Relaxed structures from a DFT study of interstitial H in amorphous In-Ga oxide (In:Ga = 2:1)

They can include metastable forms and reference structures, such as a clean host or a free molecule. Learned potentials proposed many of the starting structures, and made any amorphous part.

A periodic cell (Ga24HIn48O108, charge +1), relaxed in r2SCAN:
181
Lattice="13.2524 0 0 0 13.2524 0 0 0 13.2524" pbc="T T T"
O 9.793 6.648 0.124
O 13.161 0.868 0.191
O 6.697 10.943 0.153
O 10.489 2.27 0.609
O 12.001 4.581 0.601
O 11.795 11.259 0.618
Ga 12.285 2.622 0.667
Ga 10.165 4.875 0.743
Ga 0.556 5.235 0.735
In 4.125 0.27 0.776
Ga 3.809 7.527 0.764
O 4.827 9.093 0.764
O 9.505 9.461 0.903
O 1.18 10.215 0.851
O 1.868 3.978 0.981
O 3.388 11.643 1.032
O 7.337 6.956 1.203
O 8.467 12.687 1.307
Ga 12.52 12.793 1.259
O 4.516 5.963 1.39
O 2.806 1.689 1.499
In 3.836 3.927 1.672
In 10.001 11.228 1.875
O 7.599 2.459 1.965
In 9.155 7.634 1.999
In 0.761 8.373 1.952
Ga 1.857 11.415 2.036
In 9.409 1.169 2.117
In 6.665 11.601 2.136
O 0.692 6.27 2.207
O 2.831 8.243 2.24
O 12.941 2.473 2.392
O 9.675 5.331 2.444
Ga 5.988 6.563 2.378
O 5.381 13.248 2.418
O 11.147 13.112 2.486
O 0.621 12.707 2.592
O 11.132 7.716 2.81
In 1.459 1.531 3.125
Ga 4.011 9.208 3.311
O 4.7 3.208 3.373
In 8.298 4.075 3.411
O 5.472 7.994 3.367
O 8.139 10.667 3.351
In 6.138 1.677 3.515
O 6.5 5.21 3.507
O 2.69 10.823 3.543
O 5.327 10.614 3.56
O 10.11 2.623 3.72
O 0.189 9.385 3.726
O 10.9 10.703 3.798
Ga 11.949 2.851 3.917
In 1.198 5.17 4.001
O 8.312 7.696 4.005
Ga 11.661 9.021 4.02
O 8.885 0.229 4.085
In 10.876 6.052 4.195
O 12.339 4.598 4.336
In 6.893 9.208 4.301
In 4.143 12.328 4.27
O 3.399 5.611 4.412
In 12.142 12.521 4.355
O 2.793 0.663 4.457
O 1.651 3.193 4.461
Ga 5.045 4.725 4.668
O 7.509 2.672 4.784
O 5.821 0.128 4.893
O 12.587 1.344 4.859
In 9.157 11.552 5.008
Ga 9.055 1.744 5.102
O 9.185 5.163 5.06
O 0.873 6.913 5.077
O 3.509 8.903 5.17
In 1.604 10.193 5.276
Ga 7.945 6.474 5.383
O 11.253 7.865 5.487
O 0.207 11.683 5.737
In 3.071 2.31 5.777
O 6.213 6.182 5.903
In 2.819 7.027 5.854
O 4.747 3.519 6.006
O 3.244 11.502 6.147
O 10.816 12.296 6.081
O 6.445 9.456 6.283
O 9.078 9.921 6.447
O 9.857 1.748 6.743
In 13.105 7.588 6.802
In 4.5 9.912 6.824
O 8.161 12.367 6.754
In 6.225 0.189 6.852
In 12.834 1.477 6.925
O 8.784 7.189 6.94
Ga 10.165 8.565 7.015
O 1.482 8.922 7.004
O 4.232 1.098 7.223
O 1.606 1.511 7.39
H 9.075 6.326 7.391
Ga 7.527 10.625 7.38
O 12.189 3.364 7.528
O 1.402 5.805 7.5
O 3.941 6.683 7.548
Ga 9.9 13.234 7.487
O 11.934 9.251 7.59
In 12.432 11.466 7.584
O 5.712 11.59 7.646
Ga 5.758 6.397 7.672
In 2.767 12.88 7.654
O 6.971 1.785 7.846
In 5.207 2.977 7.994
O 11.98 6.237 7.958
O 11.793 0.222 8.144
Ga 13.173 4.854 8.05
In 10.212 3.214 8.237
O 9.334 5.08 8.266
O 3.228 3.815 8.369
O 6.152 4.78 8.455
O 1.198 11.604 8.562
Ga 2.851 5.68 8.728
O 3.93 9.698 8.806
O 10.024 8.238 9.023
O 6.133 7.547 9.063
In 1.789 9.567 9.063
O 9.175 0.049 9.17
O 7.403 10.208 9.16
O 11.089 11.059 9.175
In 1.876 2.646 9.365
In 10.578 6.149 9.59
Ga 11.474 9.328 9.604
O 3.598 12.699 9.637
O 0.613 4.317 9.679
In 7.736 4.7 9.701
O 2.282 7.612 9.725
In 5.399 11.109 9.69
In 7.524 1.209 9.781
O 8.829 2.899 9.789
In 7.941 8.319 9.766
O 5.574 2.413 10.121
O 0.864 1.093 10.256
O 3.845 5.736 10.319
O 13.202 9.123 10.283
In 4.416 7.798 10.437
In 10.592 12.509 10.506
O 11.083 4.146 10.58
O 8.621 6.435 10.601
In 1.681 12.442 10.616
O 6.33 12.812 10.566
O 12.124 6.551 10.945
In 4.535 0.837 11
O 11.066 1.167 11.133
O 3.045 2.773 11.144
In 4.678 4.123 11.227
Ga 12.804 4.567 11.211
O 1.867 10.51 11.346
O 12.815 12.261 11.344
In 1.036 7.437 11.384
O 4.889 9.89 11.352
Ga 12.8 0.971 11.547
O 6.714 4.533 11.572
O 10.879 9.405 11.559
In 9.848 2.731 11.728
O 7.89 8.912 11.836
O 9.234 11.736 11.908
O 8.115 1.474 11.961
O 5.773 7.41 12.068
O 2.848 0.313 12.236
O 13.196 2.907 12.194
O 0.848 5.536 12.217
In 13.051 10.366 12.332
Ga 9.269 9.982 12.376
In 7.564 6.297 12.468
In 11.311 7.609 12.533
O 2.815 7.948 12.518
In 7.452 12.726 12.499
Ga 6.15 9.235 12.657
O 5.742 0.802 12.877
In 1.962 2.267 12.851
In 3.24 10.099 12.853
O 8.8 4.192 12.978
In 6.927 2.798 13.151
O 4.912 3.401 13.248
O 13.142 8.238 13.162

A periodic cell (Ga24HIn48O108, charge +1), relaxed in HSE06:
181
Lattice="13.2524 0 0 0 13.2524 0 0 0 13.2524" pbc="T T T"
O 9.826 6.652 0.125
O 6.677 10.967 0.144
O 13.151 0.853 0.201
O 10.494 2.232 0.597
O 11.796 11.266 0.627
Ga 12.282 2.604 0.682
O 12.004 4.556 0.655
Ga 10.168 4.88 0.735
O 4.833 9.097 0.739
In 4.135 0.257 0.763
Ga 0.556 5.22 0.761
Ga 3.81 7.541 0.799
O 9.478 9.475 0.912
O 1.17 10.214 0.876
O 1.894 3.982 0.965
O 3.373 11.646 1.017
O 7.354 6.925 1.196
O 8.488 12.672 1.297
Ga 12.528 12.788 1.283
O 4.528 5.979 1.405
O 2.822 1.686 1.47
In 3.859 3.946 1.63
In 0.779 8.371 1.944
In 10.017 11.223 1.879
O 7.605 2.447 1.956
In 9.158 7.631 1.984
Ga 1.863 11.414 2.042
In 9.414 1.155 2.101
In 6.675 11.606 2.125
O 0.716 6.267 2.222
O 2.84 8.263 2.262
O 12.952 2.448 2.404
O 9.667 5.318 2.438
Ga 6.007 6.569 2.387
O 5.396 13.247 2.401
O 11.158 13.101 2.508
O 0.641 12.716 2.592
O 11.103 7.704 2.833
In 1.493 1.547 3.095
O 4.709 3.219 3.327
O 5.476 8.014 3.348
Ga 4.01 9.225 3.333
In 8.295 4.076 3.402
O 8.121 10.674 3.357
In 6.13 1.682 3.487
O 6.497 5.211 3.519
O 5.319 10.632 3.549
O 2.685 10.831 3.557
O 10.114 2.61 3.701
O 0.197 9.332 3.737
O 10.901 10.689 3.793
Ga 11.953 2.839 3.917
In 1.197 5.164 4.021
O 8.282 7.694 3.98
Ga 11.664 9.009 4.026
O 8.885 0.205 4.057
In 10.872 6.042 4.187
O 12.332 4.593 4.319
In 6.888 9.216 4.284
In 4.139 12.338 4.265
O 2.807 0.68 4.429
O 3.394 5.611 4.425
In 12.125 12.534 4.377
O 1.656 3.188 4.459
Ga 5.023 4.7 4.642
O 7.512 2.659 4.747
O 5.794 0.162 4.881
O 12.552 1.349 4.898
O 9.183 5.169 5.047
In 9.156 11.537 5
Ga 9.049 1.72 5.052
O 0.893 6.859 5.151
O 3.508 8.913 5.187
In 1.594 10.192 5.28
Ga 7.949 6.485 5.374
O 11.269 7.86 5.496
O 0.174 11.647 5.732
In 3.057 2.29 5.785
O 6.232 6.197 5.916
In 2.84 7.035 5.855
O 4.728 3.505 5.99
O 3.233 11.528 6.138
O 10.797 12.285 6.069
O 6.434 9.507 6.247
O 9.08 9.921 6.45
O 9.815 1.731 6.707
O 8.153 12.363 6.73
In 6.222 0.19 6.829
In 13.101 7.582 6.828
In 4.505 9.962 6.805
In 12.83 1.503 6.947
O 8.808 7.196 6.921
Ga 10.175 8.573 7.024
O 1.461 8.928 7.01
O 4.223 1.093 7.212
O 1.594 1.506 7.404
H 9.089 6.346 7.381
Ga 7.527 10.631 7.365
O 12.138 3.37 7.542
O 3.943 6.641 7.538
Ga 9.897 13.225 7.469
O 1.388 5.786 7.593
O 11.93 9.247 7.608
In 12.441 11.463 7.595
O 5.715 11.616 7.645
Ga 5.767 6.383 7.674
In 2.774 12.88 7.67
O 6.956 1.768 7.843
In 5.212 2.965 7.975
O 11.969 6.232 7.969
O 11.79 0.212 8.106
In 10.122 3.233 8.109
Ga 13.143 4.845 8.098
O 9.333 5.103 8.279
O 3.232 3.76 8.372
O 6.165 4.761 8.45
O 1.205 11.609 8.567
Ga 2.889 5.61 8.703
O 3.924 9.755 8.761
O 10.017 8.244 9.038
O 6.13 7.533 9.065
In 1.802 9.579 9.062
O 7.377 10.189 9.133
O 9.175 0.043 9.151
O 11.113 11.067 9.188
In 1.872 2.631 9.394
In 10.576 6.154 9.614
Ga 11.48 9.331 9.617
O 3.591 12.715 9.642
O 0.549 4.237 9.707
In 7.743 4.699 9.703
In 5.403 11.107 9.678
In 7.535 1.211 9.767
O 8.855 2.904 9.752
O 2.335 7.691 9.8
In 7.933 8.323 9.772
O 5.568 2.401 10.108
O 0.875 1.087 10.295
O 3.84 5.711 10.305
O 13.214 9.152 10.293
In 4.429 7.77 10.441
In 10.581 12.515 10.497
O 8.607 6.44 10.603
In 1.688 12.443 10.627
O 6.335 12.812 10.555
O 11.048 4.233 10.747
O 12.144 6.614 10.903
In 4.556 0.827 10.997
O 11.071 1.163 11.125
O 3.045 2.792 11.154
In 4.694 4.105 11.209
Ga 12.801 4.557 11.257
O 4.88 9.88 11.328
In 1.04 7.465 11.401
O 1.866 10.539 11.384
O 12.819 12.256 11.353
Ga 12.794 0.949 11.568
O 6.723 4.532 11.551
O 10.875 9.407 11.569
In 9.853 2.727 11.72
O 7.884 8.947 11.821
O 8.112 1.484 11.935
O 9.227 11.74 11.892
O 5.79 7.416 12.049
O 2.876 0.329 12.228
O 13.21 2.898 12.23
O 0.795 5.572 12.245
In 13.059 10.378 12.348
Ga 9.272 9.99 12.379
In 7.551 6.284 12.462
In 11.326 7.609 12.507
In 7.454 12.729 12.486
O 2.784 7.948 12.584
Ga 6.146 9.25 12.633
In 1.969 2.263 12.842
O 5.75 0.8 12.871
In 3.242 10.088 12.855
O 8.797 4.176 12.993
In 6.949 2.794 13.15
O 4.957 3.429 13.234
O 13.13 8.259 13.169

A periodic cell (Ga24In48O108), relaxed in r2SCAN:
180
Lattice="13.2524 0 0 0 13.2524 0 0 0 13.2524" pbc="T T T"
O 4.901 3.376 0.001
O 9.777 6.634 0.119
O 6.675 10.893 0.148
O 13.137 0.847 0.199
O 10.474 2.214 0.62
O 11.966 4.553 0.613
O 11.755 11.241 0.63
Ga 12.261 2.602 0.664
Ga 0.525 5.205 0.716
In 4.08 0.243 0.784
Ga 10.134 4.87 0.758
Ga 3.788 7.501 0.769
O 4.802 9.071 0.752
O 1.87 3.977 0.937
O 9.423 9.439 0.908
O 1.129 10.167 0.861
O 3.334 11.613 1.023
O 7.329 6.918 1.19
O 8.423 12.673 1.326
Ga 12.475 12.78 1.26
O 4.483 5.938 1.396
O 2.762 1.668 1.498
In 3.826 3.897 1.68
In 9.953 11.208 1.857
O 7.576 2.458 1.984
In 9.135 7.609 2.016
In 0.724 8.33 1.952
Ga 1.813 11.373 2.038
In 9.369 1.17 2.142
In 6.627 11.555 2.133
O 0.684 6.233 2.193
O 2.807 8.225 2.243
O 12.928 2.476 2.387
Ga 5.975 6.531 2.362
O 5.351 13.216 2.416
O 9.654 5.325 2.462
O 11.108 13.108 2.489
O 0.581 12.675 2.592
O 11.134 7.707 2.793
In 1.425 1.509 3.135
Ga 3.999 9.173 3.318
O 4.63 3.146 3.402
O 6.416 5.132 3.447
O 5.469 7.968 3.351
O 8.116 10.656 3.353
In 6.136 1.671 3.505
In 8.271 4.131 3.5
O 2.667 10.802 3.539
O 5.306 10.581 3.563
O 10.093 2.638 3.747
O 0.165 9.368 3.727
O 10.877 10.704 3.778
Ga 11.933 2.85 3.913
In 1.195 5.154 4.001
Ga 11.627 9.023 4.007
O 8.845 0.267 4.101
O 8.333 7.642 4.054
In 10.874 6.055 4.203
O 12.337 4.594 4.327
In 6.914 9.144 4.297
In 4.128 12.311 4.251
In 12.132 12.502 4.335
O 3.383 5.601 4.439
O 2.761 0.631 4.455
O 1.64 3.176 4.465
Ga 5.033 4.715 4.682
O 12.599 1.33 4.826
O 7.487 2.678 4.81
O 5.793 0.129 4.88
In 9.136 11.589 4.986
Ga 9.046 1.773 5.145
O 9.211 5.197 5.118
O 0.843 6.9 5.066
O 3.493 8.875 5.173
In 1.591 10.176 5.272
O 11.204 7.876 5.474
Ga 8.075 6.537 5.655
O 0.194 11.669 5.729
In 3.082 2.286 5.756
O 6.279 6.127 5.923
In 2.776 7.009 5.891
O 4.741 3.51 6.02
O 3.23 11.49 6.133
O 10.812 12.323 6.057
O 6.443 9.501 6.249
O 9.109 10.029 6.446
O 8.144 12.409 6.742
In 6.212 0.19 6.836
O 9.86 1.747 6.779
In 13.046 7.612 6.755
In 4.503 9.915 6.799
In 12.838 1.438 6.892
Ga 10.086 8.578 7.018
O 1.459 8.893 6.994
O 8.634 7.423 7.142
O 4.223 1.077 7.213
O 1.603 1.467 7.385
Ga 7.53 10.644 7.358
O 12.242 3.319 7.524
O 1.44 5.767 7.475
O 3.945 6.629 7.545
Ga 9.883 13.231 7.484
O 11.898 9.261 7.567
In 12.407 11.458 7.57
O 5.704 11.598 7.645
Ga 5.765 6.357 7.67
In 2.762 12.854 7.655
O 6.958 1.764 7.862
O 12.004 6.202 7.877
In 5.2 2.946 8.004
Ga 13.201 4.83 8.004
O 11.782 0.22 8.14
O 9.338 4.902 8.253
In 10.312 3.112 8.392
O 3.221 3.751 8.367
O 6.096 4.757 8.527
O 1.177 11.576 8.558
Ga 2.868 5.607 8.713
O 3.907 9.716 8.767
O 6.063 7.535 9.06
O 10.066 8.251 9.084
In 1.783 9.547 9.052
O 7.396 10.179 9.128
O 11.118 11.051 9.197
O 9.159 13.241 9.175
In 1.851 2.602 9.361
In 10.511 6.146 9.403
In 7.943 8.246 9.602
Ga 11.492 9.319 9.607
O 3.568 12.678 9.642
O 0.625 4.305 9.653
In 7.762 4.62 9.669
O 2.296 7.614 9.729
In 5.402 11.064 9.677
In 7.498 1.146 9.792
O 8.8 2.795 9.851
O 5.561 2.362 10.133
O 0.831 1.059 10.258
O 3.785 5.686 10.343
O 13.202 9.062 10.275
In 4.397 7.744 10.442
O 11.083 3.993 10.501
O 8.597 6.396 10.54
In 10.55 12.455 10.536
In 1.653 12.406 10.62
O 6.307 12.764 10.579
O 12.039 6.449 10.841
In 4.507 0.799 11.011
O 3.033 2.74 11.136
Ga 12.759 4.532 11.147
O 11.037 1.101 11.161
In 4.686 4.087 11.218
O 4.865 9.847 11.335
In 1.037 7.408 11.371
O 1.839 10.474 11.352
O 12.807 12.221 11.372
Ga 12.777 0.932 11.556
O 6.72 4.502 11.569
O 10.889 9.393 11.591
In 9.826 2.673 11.76
O 7.857 8.837 11.774
O 9.191 11.672 11.923
O 8.088 1.42 12.015
O 5.718 7.359 12.096
O 2.807 0.287 12.24
O 13.169 2.884 12.187
O 0.764 5.522 12.192
In 7.557 6.307 12.418
In 11.293 7.523 12.433
Ga 9.225 9.904 12.36
In 13.007 10.32 12.355
O 2.782 7.915 12.533
In 7.42 12.689 12.522
Ga 6.131 9.19 12.634
In 1.939 2.253 12.84
In 3.22 10.065 12.845
O 5.696 0.758 12.882
O 8.804 4.155 12.981
O 13.102 8.181 13.135
In 6.917 2.786 13.163

A periodic cell (Ga24HIn48O108, charge -1), relaxed in r2SCAN:
181
Lattice="13.2524 0 0 0 13.2524 0 0 0 13.2524" pbc="T T T"
O 13.093 0.892 0.119
O 4.822 3.388 0.085
O 6.797 10.84 0.097
O 9.745 6.639 0.179
O 10.502 2.4 0.478
Ga 12.293 2.746 0.587
O 11.992 4.695 0.577
O 11.754 11.286 0.551
Ga 0.605 5.226 0.653
O 9.583 9.446 0.748
In 4.159 0.256 0.85
O 1.849 3.897 0.752
Ga 10.11 4.832 0.765
O 4.902 9.126 0.821
Ga 3.864 7.527 0.869
O 1.161 10.208 0.852
O 8.663 12.795 1.001
O 3.361 11.63 1.098
O 7.326 6.857 1.214
Ga 12.447 12.825 1.201
O 2.669 1.55 1.421
O 4.449 5.913 1.524
O 7.692 2.527 1.847
In 3.678 3.721 1.835
In 9.896 11.261 1.771
In 9.432 1.239 1.931
In 9.108 7.773 1.941
In 0.802 8.39 1.977
O 0.886 6.299 2.08
In 6.403 11.034 2.124
Ga 1.785 11.424 2.053
O 12.891 2.513 2.304
O 2.917 8.298 2.342
Ga 6.004 6.448 2.401
O 5.51 12.951 2.357
O 11.09 13.161 2.417
O 9.68 5.144 2.494
O 0.512 12.719 2.547
O 11.265 7.773 2.652
In 1.349 1.549 3.089
O 4.869 2.634 3.13
O 8.219 10.594 3.056
In 6.553 1.353 3.303
O 5.719 7.927 3.466
Ga 4.172 8.997 3.52
O 2.505 10.932 3.612
O 8.436 0.248 3.739
O 10.187 2.459 3.665
O 2.235 3.419 3.699
In 8.305 4.126 3.693
O 6.425 5.166 3.655
O 0.181 9.411 3.72
O 5.157 10.559 3.706
Ga 11.941 2.964 3.841
O 10.873 10.759 3.752
In 1.299 5.273 3.928
O 8.775 7.471 3.915
Ga 11.636 9.079 3.929
In 10.826 6.181 4.074
O 12.44 4.684 4.198
In 4.045 12.301 4.158
In 12.091 12.584 4.251
O 2.653 0.636 4.402
O 3.402 5.839 4.565
O 12.8 1.476 4.742
O 7.641 2.522 4.789
In 8.959 11.556 4.755
O 5.444 0.445 4.883
Ga 9.21 1.503 4.989
In 3.892 2.217 4.982
Ga 5.114 5.261 5.012
O 0.824 6.928 5.083
In 7.2 8.034 5.085
O 9.668 4.918 5.216
O 3.469 8.915 5.271
In 1.524 10.244 5.296
O 11.239 7.957 5.429
O 10.381 13.022 5.442
O 13.225 11.655 5.752
O 4.853 3.742 5.971
O 5.829 6.688 6.026
In 2.68 7.118 6.067
O 3.177 11.569 6.139
O 6.527 9.632 6.198
H 7.311 4.751 6.37
O 9.218 10.171 6.467
Ga 8.61 5.548 6.563
O 8.072 12.474 6.561
In 4.566 10.059 6.719
In 6.164 0.311 6.769
In 12.794 1.414 6.825
O 9.765 1.868 6.776
O 8.602 7.405 6.759
In 12.983 7.573 6.765
Ga 10.078 8.601 6.929
O 1.378 8.931 7.004
O 4.161 1.264 7.085
Ga 9.771 0.059 7.32
Ga 7.556 10.752 7.328
O 12.218 3.29 7.535
O 1.287 5.9 7.579
O 11.875 9.204 7.618
O 5.725 11.711 7.612
In 2.768 13.007 7.584
O 1.388 1.333 7.676
In 12.503 11.352 7.705
O 11.643 0.038 7.849
Ga 5.574 6.497 7.826
O 3.764 6.705 7.77
O 6.841 1.857 7.868
O 11.852 6.179 7.905
In 5.037 3.037 7.988
Ga 13.099 4.843 8.032
O 9.262 4.992 8.232
In 10.267 3.148 8.351
O 3.123 3.857 8.447
O 5.99 4.855 8.527
O 1.188 11.576 8.584
O 3.916 9.812 8.685
Ga 2.697 5.648 8.878
O 9.058 0.023 9.028
O 9.943 8.219 8.975
In 1.822 9.575 9.045
O 7.378 10.236 9.086
O 6.008 7.62 9.196
O 11.054 11.001 9.175
In 1.778 2.605 9.352
In 10.466 6.161 9.545
Ga 11.419 9.262 9.611
In 5.363 11.106 9.645
O 3.562 12.759 9.568
O 0.591 4.354 9.661
In 7.59 4.616 9.728
In 7.894 8.323 9.682
In 7.429 1.195 9.758
O 8.738 2.882 9.776
O 2.29 7.693 9.831
O 5.522 2.439 10.139
O 13.173 9.103 10.263
O 11.039 4.093 10.364
In 10.45 12.492 10.387
O 0.887 1.109 10.479
O 3.68 5.707 10.488
O 8.51 6.373 10.518
In 4.341 7.73 10.603
In 1.686 12.431 10.608
O 6.269 12.789 10.581
O 10.977 1.166 10.949
In 4.501 0.833 11.006
O 11.954 6.504 10.973
O 3.007 2.676 11.114
Ga 12.725 4.62 11.156
In 4.555 4.089 11.345
O 4.843 9.857 11.344
O 12.74 12.236 11.267
In 1.019 7.526 11.449
O 1.844 10.5 11.37
Ga 12.662 0.914 11.521
O 10.829 9.339 11.503
O 6.608 4.521 11.616
In 9.787 2.739 11.674
O 9.09 11.664 11.697
O 7.854 8.817 11.763
O 8.055 1.492 11.916
O 13.062 2.959 12.109
O 0.796 5.602 12.135
O 2.895 0.179 12.241
O 5.713 7.352 12.188
Ga 9.204 9.955 12.261
In 13.003 10.38 12.303
In 7.567 6.258 12.469
In 7.427 12.737 12.532
In 11.27 7.61 12.612
O 2.826 7.967 12.64
Ga 6.137 9.19 12.614
In 1.87 2.116 12.76
O 5.718 0.81 12.891
O 8.798 4.255 12.86
In 3.218 10.113 12.909
O 13.113 8.281 13.146
In 6.848 2.807 13.151

A periodic cell (Ga24HIn48O108, charge -1), relaxed in HSE06:
181
Lattice="13.2524 0 0 0 13.2524 0 0 0 13.2524" pbc="T T T"
O 13.083 0.887 0.127
O 4.838 3.402 0.072
O 6.734 10.864 0.113
O 9.778 6.665 0.186
O 10.497 2.358 0.464
Ga 12.277 2.729 0.59
O 11.991 4.676 0.609
Ga 0.6 5.215 0.648
O 11.747 11.294 0.566
O 1.864 3.907 0.727
In 4.144 0.236 0.826
Ga 10.116 4.859 0.762
O 4.884 9.091 0.795
O 9.529 9.479 0.78
Ga 3.832 7.523 0.916
O 1.139 10.189 0.891
O 8.651 12.789 1.008
O 3.329 11.625 1.074
O 7.343 6.836 1.2
Ga 12.439 12.83 1.219
O 2.678 1.556 1.395
O 4.455 5.918 1.538
O 7.678 2.5 1.808
In 3.683 3.716 1.808
In 9.899 11.275 1.788
In 9.419 1.238 1.931
In 9.116 7.773 1.932
In 0.806 8.383 1.988
O 0.892 6.298 2.075
In 6.436 11.112 2.14
Ga 1.777 11.419 2.06
O 12.896 2.494 2.302
Ga 6.017 6.461 2.394
O 2.914 8.308 2.38
O 5.49 12.988 2.35
O 11.082 13.162 2.432
O 9.676 5.155 2.491
O 0.512 12.725 2.547
O 11.257 7.777 2.675
In 1.367 1.561 3.059
O 4.867 2.667 3.128
O 8.221 10.657 3.08
In 6.545 1.387 3.293
O 5.721 7.935 3.463
Ga 4.187 9.01 3.531
O 2.491 10.964 3.63
O 8.422 0.283 3.742
O 10.197 2.467 3.658
O 2.229 3.434 3.673
In 8.309 4.175 3.707
O 6.427 5.185 3.655
O 0.192 9.368 3.745
O 5.142 10.589 3.666
Ga 11.951 2.956 3.836
O 10.885 10.765 3.758
In 1.302 5.276 3.926
O 8.75 7.499 3.894
Ga 11.638 9.085 3.943
In 10.849 6.183 4.06
O 12.443 4.682 4.174
In 4.038 12.32 4.158
In 12.085 12.597 4.267
O 2.668 0.666 4.369
O 3.395 5.844 4.59
O 12.796 1.478 4.76
O 7.647 2.562 4.755
In 8.966 11.584 4.766
O 5.449 0.456 4.87
Ga 9.205 1.535 4.977
In 3.899 2.228 4.966
Ga 5.111 5.266 5.007
O 0.823 6.878 5.138
In 7.196 8.039 5.084
O 9.675 4.958 5.204
O 3.475 8.927 5.281
In 1.521 10.253 5.3
O 11.242 7.962 5.437
O 10.37 13.039 5.433
O 13.208 11.635 5.753
O 4.842 3.745 5.966
O 5.841 6.685 6.021
In 2.679 7.129 6.076
O 3.175 11.591 6.14
O 6.516 9.644 6.173
H 7.324 4.775 6.362
O 9.215 10.183 6.466
Ga 8.628 5.573 6.562
O 8.066 12.475 6.555
In 4.565 10.084 6.71
In 6.152 0.299 6.754
In 12.802 1.431 6.834
O 9.742 1.881 6.775
O 8.614 7.422 6.754
In 12.973 7.581 6.776
Ga 10.08 8.62 6.93
O 1.372 8.927 7
O 4.155 1.257 7.065
Ga 9.765 0.076 7.305
Ga 7.55 10.748 7.312
O 12.209 3.297 7.526
O 1.3 5.89 7.636
O 11.867 9.215 7.624
O 5.729 11.715 7.607
In 2.776 13.01 7.599
O 1.373 1.306 7.712
In 12.515 11.363 7.715
O 11.641 0.04 7.811
Ga 5.588 6.479 7.815
O 3.776 6.682 7.758
O 6.815 1.826 7.869
O 11.866 6.183 7.912
In 5.041 3.02 7.973
Ga 13.101 4.84 8.052
O 9.266 4.991 8.227
In 10.264 3.152 8.35
O 3.129 3.805 8.453
O 6.003 4.835 8.515
O 1.188 11.555 8.6
O 3.916 9.849 8.658
Ga 2.74 5.593 8.852
O 9.056 0.027 9.015
O 9.942 8.227 8.993
In 1.836 9.568 9.04
O 7.363 10.219 9.063
O 6.024 7.608 9.177
O 11.104 11.014 9.21
In 1.772 2.581 9.375
In 10.45 6.162 9.525
Ga 11.435 9.262 9.62
In 5.376 11.093 9.638
O 3.545 12.766 9.572
O 0.571 4.3 9.667
In 7.592 4.609 9.726
In 7.891 8.328 9.7
In 7.423 1.189 9.751
O 8.729 2.876 9.765
O 2.357 7.75 9.883
O 5.51 2.421 10.133
O 11.028 4.052 10.346
O 13.186 9.054 10.257
In 10.409 12.485 10.38
O 0.891 1.098 10.522
O 3.693 5.686 10.469
O 8.497 6.368 10.512
In 4.382 7.704 10.592
In 1.688 12.416 10.627
O 6.266 12.781 10.569
In 4.502 0.819 10.998
O 10.973 1.125 10.973
O 11.906 6.452 10.955
O 3.005 2.675 11.118
Ga 12.709 4.598 11.148
In 4.562 4.067 11.332
O 4.844 9.84 11.331
O 12.779 12.21 11.298
O 1.836 10.498 11.412
Ga 12.657 0.866 11.539
In 1.064 7.542 11.466
O 10.839 9.332 11.519
O 6.618 4.494 11.608
In 9.785 2.719 11.668
O 9.083 11.659 11.706
O 7.855 8.861 11.755
O 8.045 1.483 11.9
O 13.059 2.964 12.128
O 0.744 5.631 12.135
O 5.761 7.352 12.144
O 2.906 0.186 12.232
Ga 9.225 9.953 12.277
In 13.013 10.377 12.344
In 7.567 6.224 12.464
In 7.421 12.728 12.533
In 11.3 7.583 12.567
Ga 6.135 9.193 12.612
In 1.861 2.117 12.745
O 2.803 7.952 12.694
O 8.836 4.265 12.842
O 5.709 0.794 12.879
In 3.228 10.087 12.911
In 6.834 2.773 13.136
O 13.109 8.284 13.136
